Relaxed structures from a DFT study of these cases:
- a regular Si-Si bond with added F near the interface of SiO2 on Si(001)
- a regular Si-Si bond near the interface of SiO2 on Si(001)

They can include metastable forms and reference structures, such as a clean host or a free molecule. Learned potentials proposed many of the starting structures, and made any amorphous part.

A periodic cell (FH6O86Si166, charge -1), relaxed in r2SCAN:
259
Lattice="12.1738 0 0 0 12.1738 0 -0.3008 0.1299 29.8115" pbc="T T T"
O 5.979 6.071 0.09
Si 9.36 11.246 0.104
O 3.816 1.394 0.195
Si 2.466 8.95 0.405
Si 2.268 0.926 0.537
O 10.424 10.093 0.474
Si 4.492 5.554 0.637
Si 11.734 7.68 0.632
Si 7.115 10.565 0.621
Si 5.295 1.923 0.691
Si 11.916 3.911 0.729
Si 7.464 6.618 0.671
Si 9.568 3.288 0.889
O 9.874 0.316 0.985
Si 2.328 10.986 1.676
Si 3.523 7.341 1.821
Si 6.118 0.081 1.916
Si 1.124 2.435 1.946
Si 7.204 8.59 1.926
Si 10.913 9.435 1.922
Si 8.42 4.966 2.03
Si 12.107 5.87 1.981
Si 4.832 3.736 2.063
Si 9.666 1.393 2.208
Si 4.178 11.565 3.141
Si 5.328 8.01 3.238
Si 0.522 10.421 3.16
Si 2.93 3.144 3.309
Si 1.77 6.642 3.259
Si 9.041 9.092 3.323
Si 7.811 0.686 3.426
Si 11.584 1.777 3.44
Si 6.651 4.284 3.407
Si 10.252 5.555 3.385
Si 1.132 8.556 4.538
Si 3.55 1.225 4.56
Si 5.997 6.179 4.638
Si 4.752 9.809 4.622
Si 10.876 3.671 4.687
Si 2.375 4.916 4.718
Si 8.445 10.959 4.665
Si -0.044 12.111 4.723
Si 7.213 2.478 4.782
Si 9.649 7.345 4.755
Si 1.784 0.619 6.019
Si 5.339 1.836 6.017
Si 0.524 4.306 6.03
Si 4.208 5.536 6.039
Si 11.525 7.974 6.003
Si 2.94 9.155 5.972
Si 6.595 10.37 6.006
Si 10.264 11.55 6.047
Si 9.062 3.077 6.079
Si 7.8 6.731 6.059
Si 9.668 1.226 7.392
Si 1.139 2.462 7.375
Si 4.778 3.676 7.379
Si 8.44 4.909 7.421
Si -0.072 6.138 7.358
Si 3.562 7.353 7.383
Si 7.206 8.563 7.404
Si 10.886 9.752 7.424
Si 2.363 10.972 7.374
Si 5.988 12.196 7.379
Si 7.822 0.645 8.736
Si 11.485 1.846 8.747
Si 2.967 3.069 8.742
Si 4.176 11.567 8.75
Si 6.601 4.276 8.751
Si 10.286 5.532 8.766
Si 1.742 6.722 8.757
Si 5.391 7.937 8.761
Si 9.032 9.158 8.771
Si 0.543 10.408 8.759
Si -0.074 0.053 10.124
Si 3.558 1.235 10.095
Si 7.222 2.463 10.116
Si 10.878 3.665 10.11
Si 2.395 4.882 10.116
F -0.086 6.117 10.122
Si 5.985 6.093 10.134
Si 9.605 7.327 10.138
Si 1.145 8.579 10.093
Si 4.797 9.762 10.12
Si 8.439 11.009 10.105
Si 5.385 1.842 11.45
Si 11.49 7.9 11.441
Si 1.745 0.657 11.495
Si 9.051 3.09 11.473
Si 0.562 4.287 11.472
Si 4.178 5.484 11.524
Si 7.801 6.689 11.512
Si 2.961 9.146 11.45
Si 6.617 10.398 11.467
Si 10.262 11.623 11.47
Si 9.679 1.295 12.833
Si 7.183 8.551 12.804
Si 10.836 9.75 12.762
Si 2.335 10.959 12.781
Si 5.995 12.223 12.835
Si 1.188 2.489 12.894
Si 4.811 3.634 12.861
Si 8.453 4.869 12.919
Si -0.028 6.098 12.856
Si 3.526 7.34 12.86
Si 8.996 9.199 14.126
Si 0.492 10.325 14.096
Si 4.14 11.554 14.146
Si 7.83 0.741 14.172
Si 11.504 1.895 14.219
Si 10.357 5.509 14.214
Si 5.365 7.979 14.177
Si 3.05 3.004 14.296
Si 6.586 4.223 14.284
Si 1.74 6.696 14.283
Si 8.366 11.059 15.449
Si -0.099 12.149 15.434
Si 5.979 6.161 15.499
Si 9.715 7.404 15.454
Si 3.593 1.104 15.644
Si 2.515 4.883 15.62
Si 1.05 8.555 15.576
Si 4.77 9.782 15.568
Si 10.925 3.699 15.651
Si 7.156 2.391 15.757
Si 7.943 6.585 16.668
Si 10.277 11.438 16.733
Si 1.774 0.107 16.822
Si 2.825 9.363 16.839
Si 6.442 10.923 16.793
Si 8.895 3.547 16.901
Si 0.686 4.319 16.936
Si 11.248 8.468 16.903
Si 5.544 1.047 17.008
Si 4.314 5.57 17.034
O 8.298 5.059 17.155
O 10.724 9.959 17.287
O 2.327 10.832 17.358
O 0.4 5.781 17.603
H 4.816 4.362 17.759
H 10.029 0.154 17.9
O 7.833 7.605 17.941
O 1.26 0.773 18.222
O 1.041 3.365 18.222
O 3.063 8.43 18.187
O 6.889 10.155 18.194
O 9.235 3.099 18.447
O 11.352 7.848 18.416
Si 4.139 7.303 18.665
Si 11.716 6.345 18.845
Si 7.024 8.672 18.832
O 10.375 5.472 19.004
O 5.528 8.083 18.999
Si 1.588 2.102 19.061
Si 4.616 1.355 19.203
O 3.199 2.192 19.258
Si 9.672 4.152 19.605
O 4.346 12.029 19.815
O 3.707 6.717 20.146
O 5.621 2.151 20.203
O 0.429 6.32 20.18
O 7.832 8.81 20.225
O 8.402 4.643 20.449
O 0.795 1.987 20.473
O 10.763 3.425 20.518
H 2.144 11.011 20.578
O 6.064 5.719 20.804
Si 3.471 11.396 21.048
O 10.594 0.877 21.143
O 8.003 1.48 21.076
H 2.404 7.963 21.097
O 8.716 11.151 21.125
Si 11.541 2.203 21.196
Si 4.7 6.36 21.396
Si 6.554 2.038 21.516
Si 7.267 4.93 21.534
Si 8.124 9.703 21.539
Si 9.111 0.447 21.645
Si 0.541 6.93 21.665
O 4.213 10.103 21.681
O 1.724 8.024 21.777
O 6.732 3.522 22.138
O 11.322 7.642 22.055
O 3.348 0.352 22.207
O 5.068 7.704 22.205
O 3.999 5.248 22.334
O 6.728 9.829 22.334
O 9.205 9.044 22.524
O 5.867 1.076 22.637
O 0.774 5.663 22.645
Si 5.239 9.264 22.591
O 11.776 2.649 22.735
O 7.774 5.851 22.769
Si 4.34 1.136 23.206
O 3.901 2.685 23.169
O 9.965 4.575 23.205
Si 10.398 8.237 23.223
O 9.023 0.537 23.263
Si 3.874 4.231 23.587
Si 10.994 3.513 23.859
Si 8.952 5.656 23.862
O 9.741 7.041 24.108
Si 1.072 5.301 24.182
O 11.298 9.148 24.223
O 4.977 9.432 24.191
O 2.451 4.491 24.295
O 11.296 0.239 24.454
Si 9.844 0.933 24.587
O 4.249 0.451 24.679
O -0.099 4.325 24.747
O 5.041 4.507 24.682
O 10.087 2.522 24.755
O 1.14 6.666 25.027
O 1.697 11.993 24.956
O 4.804 7.049 25.122
O 8.383 5.115 25.264
Si 5.433 8.504 25.444
O 7.061 8.488 25.591
Si 0.221 12.161 25.6
Si 11.18 9.38 25.832
Si 3.088 12.275 25.754
O 9.061 0.436 25.886
Si 4.943 5.62 25.857
O 9.585 9.427 26.083
O -0.245 10.755 26.295
Si 1.118 7.377 26.477
O 2.262 8.522 26.494
O 0.315 1.323 26.555
O 11.864 8.137 26.634
Si 8.07 9.261 26.608
O 2.91 1.395 26.722
Si 7.746 5.074 26.743
O 6.277 5.746 26.748
O 3.313 11.002 26.719
O 3.669 5.259 26.761
O 7.448 10.747 26.798
O 4.819 8.969 26.873
O 7.454 3.55 27.173
Si 8.274 12.088 27.175
Si 3.325 9.477 27.252
Si 1.558 1.929 27.452
O 1.751 3.55 27.604
O 1.38 6.208 27.587
O 7.272 1.033 27.746
Si 2.474 5.008 27.811
O 8.731 5.874 27.754
O 8.169 8.467 28.009
O 9.321 11.711 28.345
Si 7.286 2.514 28.397
Si 8.739 7.152 28.791
O 3.02 9.382 28.837
O 1.272 1.209 28.875
H -0.16 4.279 29.13
O 5.892 2.609 29.228
H 6.034 10.482 29.183
O 8.565 2.799 29.335
O 3.161 5.155 29.27
O 10.27 7.427 29.313
O 0.671 8.459 29.804

A periodic cell (FH6O86Si166, charge -1), relaxed in r2SCAN:
259
Lattice="12.1738 0 0 0 12.1738 0 -0.3008 0.1299 29.8115" pbc="T T T"
O 5.974 6.066 0.087
Si 9.361 11.247 0.103
O 3.814 1.395 0.196
Si 2.463 8.95 0.402
Si 2.266 0.926 0.537
O 10.425 10.092 0.467
Si 4.488 5.552 0.638
Si 11.731 7.677 0.629
Si 7.117 10.565 0.618
Si 5.293 1.923 0.693
Si 11.912 3.91 0.73
Si 7.459 6.614 0.668
Si 9.563 3.286 0.892
O 9.872 0.313 0.991
Si 2.328 10.985 1.673
Si 3.517 7.341 1.817
Si 6.12 0.08 1.915
Si 1.119 2.434 1.947
Si 7.199 8.587 1.921
Si 10.911 9.432 1.916
Si 8.413 4.967 2.031
Si 12.104 5.869 1.981
Si 4.826 3.735 2.068
Si 9.665 1.392 2.211
Si 4.183 11.56 3.137
Si 5.322 8.01 3.234
Si 0.518 10.421 3.152
Si 2.924 3.139 3.314
Si 1.767 6.643 3.258
Si 9.037 9.088 3.315
Si 7.809 0.689 3.429
Si 11.582 1.777 3.444
Si 6.645 4.285 3.412
Si 10.246 5.556 3.384
Si 1.127 8.559 4.533
Si 3.553 1.213 4.554
Si 5.98 6.181 4.637
Si 4.753 9.805 4.626
Si 10.878 3.678 4.686
Si 2.358 4.915 4.719
Si 8.441 10.954 4.657
Si -0.043 12.105 4.717
Si 7.211 2.481 4.79
Si 9.652 7.349 4.755
Si 1.791 0.601 6.006
Si 5.334 1.835 6.019
Si 0.516 4.304 6.04
Si 4.195 5.523 6.045
Si 7.788 6.745 6.045
Si 11.528 7.983 6.006
Si 2.933 9.151 5.971
Si 6.595 10.371 6.01
Si 10.256 11.551 6.032
Si 9.068 3.078 6.086
Si 9.644 1.205 7.387
Si 1.131 2.423 7.364
Si 4.77 3.667 7.391
Si 8.394 4.918 7.403
Si 12.079 6.153 7.386
Si 3.568 7.355 7.385
Si 7.206 8.565 7.411
Si 10.879 9.76 7.413
Si 2.356 10.959 7.377
Si 5.977 12.194 7.383
Si 7.805 0.65 8.74
Si 11.465 1.778 8.732
Si 2.955 3.066 8.747
Si 10.201 5.574 8.735
Si 6.591 4.269 8.764
Si 1.758 6.723 8.753
Si 5.394 7.938 8.771
Si 9.04 9.166 8.775
Si 0.534 10.379 8.761
Si 4.166 11.566 8.752
F 0.345 4.238 8.894
Si 11.046 3.745 9.996
Si 3.572 1.243 10.098
Si 7.26 2.476 10.134
Si 6.001 6.099 10.142
Si 9.62 7.335 10.146
Si 1.136 8.541 10.096
Si 4.788 9.763 10.123
Si 8.432 11.013 10.105
Si -0.079 12.195 10.128
Si 2.385 4.895 10.15
Si 5.405 1.85 11.448
Si 9.15 3.136 11.408
Si 1.745 0.668 11.487
Si 4.191 5.502 11.53
Si 7.821 6.683 11.525
Si 11.486 7.919 11.461
Si 2.952 9.139 11.455
Si 6.612 10.398 11.47
Si 10.255 11.624 11.474
Si 0.593 4.279 11.562
Si 6.002 0.056 12.836
Si 9.681 1.326 12.806
Si 7.187 8.55 12.803
Si 10.832 9.759 12.777
Si 2.336 10.968 12.776
Si 1.201 2.475 12.937
Si 4.822 3.641 12.858
Si 8.464 4.844 12.905
Si -0.027 6.113 12.852
Si 3.542 7.35 12.869
Si 8.993 9.193 14.135
Si 0.501 10.327 14.098
Si 4.146 11.557 14.144
Si 7.844 0.752 14.16
Si 11.493 1.894 14.225
Si 10.35 5.515 14.202
Si 5.376 7.985 14.187
Si 3.072 3.01 14.307
Si 6.597 4.226 14.283
Si 1.746 6.714 14.277
Si 8.376 11.07 15.442
Si -0.099 12.15 15.435
Si 5.985 6.161 15.501
Si 9.72 7.401 15.46
Si 3.603 1.105 15.649
Si 10.93 3.711 15.647
Si 2.514 4.894 15.615
Si 1.056 8.561 15.583
Si 4.778 9.789 15.572
Si 7.165 2.393 15.754
Si 7.945 6.584 16.673
Si 10.281 11.439 16.737
Si 1.778 0.112 16.821
Si 2.832 9.37 16.844
Si 6.453 10.928 16.791
Si 8.9 3.551 16.899
Si 0.689 4.327 16.935
Si 11.251 8.469 16.907
Si 5.556 1.05 17.01
Si 4.313 5.58 17.032
O 8.298 5.059 17.163
O 10.723 9.959 17.29
O 2.332 10.839 17.361
O 0.404 5.788 17.604
H 4.8 4.367 17.758
H 10.033 0.157 17.903
O 7.839 7.606 17.945
O 1.255 0.781 18.216
O 1.048 3.372 18.22
O 3.067 8.437 18.191
O 6.902 10.159 18.191
O 9.248 3.099 18.443
O 11.356 7.852 18.421
Si 4.144 7.31 18.666
Si 11.72 6.348 18.848
Si 7.03 8.676 18.832
O 10.379 5.475 19.004
O 5.532 8.09 18.997
Si 1.589 2.105 19.058
Si 4.619 1.355 19.202
O 3.201 2.189 19.253
Si 9.677 4.153 19.603
O 4.351 12.028 19.814
O 3.712 6.722 20.147
O 5.621 2.153 20.204
O 0.433 6.321 20.182
O 7.836 8.813 20.226
O 8.403 4.641 20.444
O 0.797 1.99 20.47
O 10.766 3.429 20.52
H 2.147 11.013 20.576
O 6.066 5.72 20.803
Si 3.475 11.396 21.047
O 10.596 0.88 21.142
O 8.004 1.479 21.073
H 2.41 7.958 21.102
O 8.722 11.152 21.128
Si 11.543 2.206 21.196
Si 4.704 6.361 21.397
Si 6.556 2.038 21.515
Si 7.271 4.93 21.531
Si 8.127 9.705 21.541
Si 9.113 0.449 21.645
Si 0.545 6.931 21.667
O 4.215 10.103 21.68
O 1.729 8.023 21.78
O 6.737 3.523 22.136
O 11.325 7.643 22.056
O 3.351 0.354 22.204
O 5.074 7.705 22.206
O 4.001 5.25 22.334
O 6.73 9.833 22.334
O 9.206 9.042 22.526
O 5.869 1.077 22.638
O 0.776 5.662 22.646
Si 5.242 9.265 22.592
O 11.779 2.649 22.736
O 7.779 5.851 22.765
Si 4.342 1.137 23.205
O 3.903 2.687 23.167
O 9.968 4.574 23.205
Si 10.4 8.236 23.225
O 9.023 0.542 23.261
Si 3.875 4.232 23.586
Si 10.997 3.512 23.86
Si 8.954 5.654 23.861
O 9.744 7.039 24.108
Si 1.074 5.3 24.183
O 11.299 9.148 24.224
O 4.978 9.433 24.191
O 2.453 4.491 24.295
O 11.294 0.237 24.455
Si 9.844 0.935 24.588
O 4.249 0.453 24.678
O -0.097 4.325 24.748
O 5.042 4.508 24.682
O 10.09 2.522 24.756
O 1.141 6.666 25.027
O 1.697 11.994 24.954
O 4.804 7.051 25.122
O 8.381 5.112 25.261
Si 5.433 8.505 25.445
O 7.061 8.49 25.591
Si 0.22 12.161 25.6
Si 11.18 9.38 25.833
Si 3.087 12.276 25.753
O 9.057 0.438 25.884
Si 4.943 5.621 25.857
O 9.586 9.427 26.084
O -0.244 10.754 26.296
Si 1.119 7.377 26.477
O 2.262 8.523 26.491
O 0.314 1.323 26.554
O 11.864 8.137 26.634
Si 8.07 9.261 26.61
O 2.909 1.395 26.721
Si 7.745 5.073 26.741
O 6.277 5.747 26.747
O 3.313 11.003 26.717
O 3.669 5.26 26.761
O 7.449 10.747 26.8
O 4.819 8.971 26.873
O 7.452 3.55 27.174
Si 3.324 9.478 27.25
Si 8.272 12.09 27.175
Si 1.557 1.929 27.451
O 1.749 3.55 27.6
O 1.381 6.209 27.587
O 7.267 1.034 27.745
Si 2.473 5.007 27.811
O 8.732 5.873 27.75
O 8.168 8.465 28.009
O 9.321 11.719 28.345
Si 7.283 2.514 28.398
Si 8.737 7.149 28.789
O 3.018 9.382 28.835
O 1.271 1.21 28.874
H -0.167 4.278 29.13
O 5.889 2.611 29.229
H 6.033 10.487 29.182
O 8.561 2.798 29.336
O 3.158 5.15 29.27
O 10.268 7.423 29.31
O 0.668 8.457 29.8

A periodic cell (FH6O86Si166, charge +1), relaxed in r2SCAN:
259
Lattice="12.1738 0 0 0 12.1738 0 -0.3008 0.1299 29.8115" pbc="T T T"
O 5.957 6.057 0.086
Si 9.348 11.243 0.096
O 3.793 1.38 0.202
Si 2.452 8.945 0.387
Si 2.242 0.919 0.523
O 10.404 10.078 0.461
Si 4.468 5.543 0.621
Si 7.444 6.606 0.647
Si 11.72 7.671 0.613
Si 7.102 10.556 0.607
Si 5.274 1.915 0.677
Si 11.891 3.901 0.714
Si 9.543 3.274 0.876
O 9.869 0.286 1.015
Si 2.307 10.976 1.665
Si 3.501 7.333 1.805
Si 6.096 0.069 1.901
Si 1.097 2.428 1.934
Si 7.183 8.575 1.906
Si 10.894 9.423 1.904
Si 8.397 4.959 2.017
Si 12.088 5.861 1.966
Si 4.803 3.728 2.051
Si 9.643 1.387 2.206
Si 0.5 10.412 3.147
Si 4.157 11.554 3.13
Si 1.748 6.638 3.241
Si 5.303 8.007 3.216
Si 2.901 3.136 3.298
Si 9.019 9.072 3.3
Si 7.781 0.678 3.413
Si 11.564 1.777 3.435
Si 6.622 4.28 3.388
Si 10.231 5.551 3.366
Si 3.525 1.216 4.545
Si 1.109 8.545 4.528
Si 5.961 6.177 4.614
Si 4.732 9.796 4.612
Si 8.41 10.934 4.629
Si 10.855 3.675 4.672
Si 2.347 4.915 4.701
Si 9.637 7.336 4.746
Si 12.108 12.104 4.707
Si 7.172 2.474 4.761
Si 1.762 0.607 6.007
Si 5.307 1.829 6.007
Si 9.034 3.063 6.042
Si 0.501 4.304 6.021
Si 4.176 5.53 6.022
Si 7.764 6.743 6.022
Si 11.51 7.969 6.01
Si 2.911 9.155 5.96
Si 6.574 10.356 5.993
Si 10.23 11.511 5.994
Si 9.595 1.172 7.314
Si 1.115 2.463 7.35
Si 4.739 3.675 7.363
Si 8.363 4.898 7.36
Si -0.075 6.127 7.375
Si 3.555 7.355 7.368
Si 7.193 8.555 7.401
Si 10.868 9.753 7.413
Si 2.341 10.965 7.372
Si 5.954 12.18 7.358
Si 11.426 1.77 8.629
Si 7.785 0.613 8.713
Si 2.932 3.067 8.742
Si 6.559 4.271 8.745
Si 10.204 5.57 8.672
Si 1.741 6.745 8.749
Si 4.153 11.565 8.742
Si 5.378 7.941 8.763
Si 9.035 9.14 8.768
Si 0.518 10.41 8.757
Si 10.47 3.552 9.796
Si -0.101 0.07 10.127
Si 3.533 1.235 10.09
Si 7.125 2.421 10.081
Si 2.475 4.944 10.098
Si 6.015 6.109 10.13
Si 9.642 7.31 10.148
Si 1.134 8.572 10.097
Si 4.784 9.769 10.118
Si 8.423 10.993 10.097
F 11.8 3.767 10.93
Si 1.736 0.68 11.492
Si 5.337 1.83 11.462
Si 8.91 3.061 11.455
Si 7.827 6.694 11.518
Si 11.501 7.938 11.457
Si 2.957 9.153 11.456
Si 6.606 10.4 11.467
Si 10.244 11.623 11.456
Si 4.236 5.527 11.557
Si 1.007 4.42 11.802
Si 9.698 1.309 12.81
Si 7.201 8.563 12.801
Si 10.844 9.773 12.776
Si 2.344 10.98 12.783
Si 6.006 12.228 12.839
Si 4.843 3.646 12.875
Si 8.463 4.878 12.914
Si 0.023 6.197 12.909
Si 3.56 7.378 12.882
Si 1.325 2.456 13.032
Si 9.008 9.202 14.128
Si 0.515 10.335 14.101
Si 7.849 0.762 14.165
Si 11.521 1.932 14.219
Si 10.384 5.501 14.203
Si 5.4 7.998 14.198
Si 4.159 11.565 14.157
Si 6.615 4.234 14.304
Si 1.804 6.751 14.338
Si 3.161 3.015 14.399
Si 9.742 7.406 15.444
Si 8.392 11.077 15.437
Si -0.076 12.169 15.422
Si 5.999 6.174 15.513
Si 1.078 8.594 15.614
Si 4.797 9.801 15.585
Si 3.656 1.095 15.694
Si 10.957 3.719 15.667
Si 2.55 4.91 15.663
Si 7.183 2.393 15.771
Si 7.969 6.593 16.672
Si 10.297 11.461 16.727
Si 1.795 0.134 16.832
Si 6.482 10.935 16.805
Si 8.92 3.554 16.911
Si 11.261 8.479 16.911
Si 2.857 9.395 16.87
Si 0.711 4.348 16.968
Si 5.595 1.047 17.053
O 8.317 5.064 17.139
Si 4.347 5.595 17.068
O 10.738 9.976 17.26
O 2.351 10.864 17.373
O 0.406 5.817 17.599
H 4.841 4.372 17.768
H 10.051 0.179 17.89
O 7.874 7.62 17.932
O 1.237 0.816 18.198
O 1.063 3.4 18.248
O 3.092 8.451 18.2
O 6.946 10.16 18.186
O 9.266 3.105 18.445
O 11.34 7.862 18.418
Si 4.169 7.33 18.693
Si 7.067 8.68 18.842
Si 11.722 6.363 18.859
O 10.391 5.473 18.993
O 5.565 8.102 18.985
Si 1.593 2.116 19.077
Si 4.627 1.352 19.238
O 3.209 2.184 19.239
Si 9.694 4.157 19.618
O 4.353 12.02 19.816
O 5.618 2.16 20.229
O 0.443 6.346 20.18
O 3.731 6.736 20.158
O 7.869 8.81 20.23
O 8.412 4.645 20.439
O 0.808 1.986 20.483
O 10.791 3.435 20.518
H 2.15 11.014 20.581
O 6.074 5.713 20.801
O 10.598 0.886 21.136
O 8.003 1.472 21.063
H 2.429 7.971 21.142
O 8.737 11.149 21.128
Si 3.478 11.386 21.059
Si 11.551 2.205 21.21
Si 4.719 6.356 21.412
Si 6.568 2.039 21.536
Si 7.283 4.932 21.536
Si 9.117 0.451 21.645
Si 8.14 9.708 21.553
Si 0.548 6.942 21.679
O 4.214 10.083 21.674
O 1.729 8.034 21.801
O 6.759 3.525 22.146
O 11.323 7.65 22.054
O 3.369 0.347 22.21
O 5.093 7.698 22.216
O 4.004 5.244 22.334
O 6.73 9.839 22.319
O 9.204 9.043 22.547
O 0.773 5.663 22.643
Si 5.249 9.262 22.595
O 5.88 1.08 22.656
O 11.781 2.645 22.747
O 7.791 5.863 22.759
Si 4.349 1.137 23.218
O 3.904 2.684 23.167
O 9.965 4.565 23.206
Si 10.405 8.235 23.234
O 9.021 0.553 23.259
Si 3.873 4.228 23.59
Si 10.996 3.51 23.87
Si 8.96 5.654 23.862
O 9.758 7.032 24.115
Si 1.071 5.302 24.182
O 11.306 9.146 24.231
O 4.985 9.435 24.192
O 2.45 4.492 24.294
O 11.284 0.227 24.456
Si 9.839 0.935 24.59
O 4.248 0.455 24.69
O 5.04 4.507 24.685
O 10.093 2.52 24.769
O -0.099 4.329 24.753
O 1.139 6.669 25.025
O 1.693 11.994 24.956
O 4.796 7.05 25.127
O 8.373 5.111 25.256
Si 5.431 8.502 25.446
O 7.059 8.481 25.592
Si 0.214 12.156 25.597
Si 11.18 9.38 25.838
Si 3.081 12.277 25.758
O 9.042 0.438 25.881
Si 4.936 5.62 25.858
O 9.584 9.427 26.088
O -0.246 10.754 26.305
O 0.301 1.322 26.548
Si 1.112 7.378 26.474
O 2.258 8.522 26.497
O 11.859 8.137 26.644
Si 8.068 9.256 26.604
O 2.899 1.394 26.731
Si 7.735 5.066 26.732
O 3.307 11.006 26.727
O 3.664 5.254 26.767
O 6.27 5.743 26.753
O 7.442 10.739 26.807
O 4.818 8.972 26.875
O 7.442 3.542 27.168
Si 3.322 9.479 27.245
Si 8.257 12.087 27.168
Si 1.54 1.929 27.442
O 1.729 3.549 27.602
O 1.37 6.209 27.588
O 7.243 1.022 27.744
Si 2.458 5.004 27.8
O 8.725 5.857 27.751
O 8.163 8.462 28.009
O 9.307 11.732 28.348
Si 7.262 2.504 28.383
Si 8.728 7.14 28.772
O 3.016 9.381 28.838
O 1.246 1.214 28.872
H -0.178 4.269 29.119
O 5.87 2.607 29.225
H 6.012 10.469 29.177
O 8.536 2.779 29.337
O 3.134 5.142 29.271
O 10.255 7.409 29.311
O 0.657 8.453 29.799
